Relaxed structures: Fm-3m CaF2(111) on P-3m1 TiS2(0001)

3 cells of CaF2(111) on 4 of TiS2(0001), with [11-2] along [11-20]; the film is strained by +2.7% and +2.7% in the plane and −2.5% along its normal. The learned potential PET-MAD placed the film on the substrate, for up to three pairs of terminations. DFT then relaxed up to 6 Å on each side of the interface, with the rest of the substrate held and the rest of the film rigid, and the same atoms of each slab alone.

The interface (18 Ca, 36 F, 32 S and 16 Ti atoms), relaxed in r2SCAN+rVV10:
102
Lattice="6.8243 0 0 -3.4122 5.9101 0 0 0 53.76" pbc="T T F"
S 1.704 0.979 7.165
S 5.116 0.979 7.165
S -0.002 3.934 7.165
S 3.41 3.934 7.165
Ti 1.701 2.942 8.576
Ti 5.113 2.942 8.576
Ti -0.005 5.897 8.576
Ti 3.407 5.897 8.576
S -0.002 1.965 9.98
S 3.411 1.965 9.98
S -1.708 4.92 9.98
S 1.704 4.92 9.98
S 1.706 0.985 12.891
S 5.118 0.985 12.891
S 0 3.94 12.891
S 3.412 3.94 12.891
Ti 0 0 14.297
Ti 3.412 0 14.297
Ti -1.706 2.955 14.297
Ti 1.706 2.955 14.297
S 0 1.97 15.704
S 3.412 1.97 15.704
S -1.706 4.925 15.704
S 1.706 4.925 15.704
S 1.706 0.985 18.614
S 5.118 0.985 18.614
S 0 3.94 18.614
S 3.412 3.94 18.614
Ti 0 0 20.021
Ti 3.412 0 20.021
Ti -1.706 2.955 20.021
Ti 1.706 2.955 20.021
S 0 1.97 21.428
S 3.412 1.97 21.428
S -1.706 4.925 21.428
S 1.706 4.925 21.428
S 1.703 0.988 24.342
S 5.114 0.988 24.341
S 3.405 3.946 24.335
S -0.002 3.952 24.338
Ti -0.002 0.014 25.744
Ti 1.712 2.963 25.742
Ti 5.112 2.957 25.742
Ti -0.009 5.906 25.742
S -0.005 1.984 27.129
S 3.409 1.971 27.145
S -1.717 4.931 27.154
S 1.705 4.93 27.164
F -0.193 1.209 29.906
F 3.225 3.224 29.873
F -0.184 5.173 29.873
Ca 2.091 1.229 30.604
Ca -1.329 3.208 30.602
Ca 2.084 5.166 30.587
F 4.35 1.238 31.334
F 0.947 3.197 31.332
F -2.45 5.168 31.343
F 2.086 1.232 32.89
F -1.324 3.198 32.889
F 2.084 5.171 32.881
Ca 4.362 1.23 33.63
Ca 0.948 3.201 33.63
Ca -2.466 5.171 33.632
F -0.19 1.229 34.366
F 3.223 3.202 34.365
F -0.189 5.171 34.365
F 4.36 1.231 35.943
F 0.948 3.201 35.943
F -2.464 5.171 35.943
Ca -0.19 1.231 36.679
Ca 3.222 3.201 36.679
Ca -0.19 5.171 36.679
F 2.084 1.229 37.416
F -1.328 3.199 37.416
F 2.085 5.169 37.416
F -0.189 1.231 38.996
F 3.223 3.201 38.996
F -0.189 5.171 38.996
Ca 2.085 1.231 39.733
Ca -1.327 3.201 39.733
Ca 2.085 5.171 39.733
F 4.359 1.229 40.469
F 0.947 3.199 40.469
F -2.465 5.169 40.469
F 2.086 1.228 42.051
F -1.326 3.198 42.051
F 2.086 5.168 42.051
Ca 4.357 1.229 42.791
Ca 0.945 3.199 42.791
Ca -2.467 5.169 42.791
F -0.189 1.227 43.534
F 3.223 3.197 43.534
F -0.189 5.167 43.534
F 4.365 1.227 45.084
F 0.953 3.196 45.084
F -2.46 5.167 45.084
Ca -0.188 1.225 45.835
Ca 3.224 3.195 45.835
Ca -0.188 5.165 45.835
F 2.089 1.226 46.596
F -1.323 3.196 46.596
F 2.089 5.166 46.596

The strained slab of Fm-3m CaF2(111) alone (18 Ca and 36 F atoms), relaxed in r2SCAN+rVV10:
54
Lattice="6.8243 0 0 -3.4122 5.9101 0 0 0 30.24" pbc="T T F"
F -0.187 1.232 6.733
F 3.226 3.204 6.732
F -0.185 5.175 6.731
Ca 2.088 1.231 7.492
Ca -1.324 3.203 7.493
Ca 2.087 5.171 7.491
F 4.361 1.232 8.244
F 0.946 3.2 8.242
F -2.461 5.17 8.244
F 2.087 1.233 9.793
F -1.326 3.203 9.793
F 2.087 5.169 9.789
Ca 4.361 1.23 10.535
Ca 0.947 3.2 10.534
Ca -2.464 5.168 10.535
F -0.191 1.232 11.275
F 3.224 3.201 11.274
F -0.19 5.17 11.273
F 4.359 1.231 12.855
F 0.947 3.201 12.855
F -2.466 5.171 12.855
Ca -0.191 1.231 13.592
Ca 3.221 3.201 13.592
Ca -0.191 5.171 13.592
F 2.083 1.23 14.329
F -1.329 3.2 14.329
F 2.083 5.17 14.329
F -0.191 1.231 15.909
F 3.221 3.201 15.909
F -0.191 5.171 15.909
Ca 2.084 1.231 16.645
Ca -1.329 3.201 16.645
Ca 2.083 5.171 16.645
F 4.358 1.23 17.382
F 0.946 3.2 17.382
F -2.466 5.17 17.382
F 2.084 1.229 18.964
F -1.328 3.199 18.964
F 2.085 5.169 18.964
Ca 4.356 1.23 19.704
Ca 0.943 3.2 19.704
Ca -2.469 5.17 19.704
F -0.19 1.228 20.447
F 3.222 3.198 20.447
F -0.19 5.168 20.447
F 4.363 1.227 21.997
F 0.951 3.197 21.997
F -2.461 5.167 21.997
Ca -0.189 1.225 22.748
Ca 3.223 3.195 22.748
Ca -0.189 5.165 22.748
F 2.088 1.227 23.509
F -1.324 3.197 23.509
F 2.088 5.167 23.509
